Cubic NaAg3SiSe4 from first principles

This crystal was modelled from NaAg3TiSe4 (P-43m; itself a constructed crystal) by replacing Ti by Si.

Method
We optimised the atoms and lattice with plane-wave r2SCAN in our DFT code, keeping the symmetry. We then ran G0W0@HSE06 (VASP) on the result. For comparison we relaxed it with PBEsol (VASP).

Computing times, on virtual CPUs of a shared AMD EPYC server
Method | k-points | One run
r2SCAN (our DFT code) | 4×4×4 | 30 s on 1 CPU
PBEsol (VASP) | 4×4×4 | not given
SCAN (VASP) | 4×4×4 | not given
MS1 (VASP) | 4×4×4 | not given
HSE06 (VASP) | 3×3×3 | not given
HISS (our DFT code) | 3×3×3 | 46 s on 2 CPUs
G0W0@HSE06 (VASP) | 2×2×2 | not given
evGW0@r2SCAN (VASP) | 2×2×2 | not given
One run is the wall time to compute the 9-atom cell from scratch, at fixed geometry with those k-points, plus any analysis of its bands, orbitals and charges, which differs between methods.

A machine-learned potential finds that this structure, once disturbed, distorts and gains at least 62 meV per atom. The G0W0@HSE06 gap is rough, as its basis and k-mesh aren't fully converged.

Structure
The crystal is cubic (P-43m). Its primitive cell in POSCAR format:
NaAg3SiSe4
1.0
6.4645 0 0
0 6.4645 0
0 0 6.4645
Na Si Se Ag
1 1 4 3
Direct
0 0 0
0.5 0.5 0.5
0.2933 0.2933 0.2933
0.2933 0.7067 0.7067
0.7067 0.7067 0.2933
0.7067 0.2933 0.7067
0 0.5 0.5
0.5 0 0.5
0.5 0.5 0

Stability
At 0 K, r2SCAN finds it unstable, with imaginary vibration at the zone centre (down to 36i cm⁻¹).

Properties
Property | r2SCAN | G0W0@HSE06 | PBEsol
Band gap (eV) | 1.03 | 2.10 | 0.55
Formation energy (eV/atom) | −0.346 | n/a | −0.238
Volume per atom (Å³) | 30.02 | n/a | 28.52
Harmonic-mean electron mass (m_e) | n/a | n/a | 0.447
Harmonic-mean hole mass (m_e) | 0.68 | n/a | 0.60
Highest TO phonon at Γ (cm⁻¹) | 372 | n/a | 365

In r2SCAN the gap is direct; the valence edge is mainly Se p and Ag d; the conduction edge is mainly Na s, Se p and Si s. The self-consistent evGW0@r2SCAN in the program VASP gives a band gap of 1.87 eV.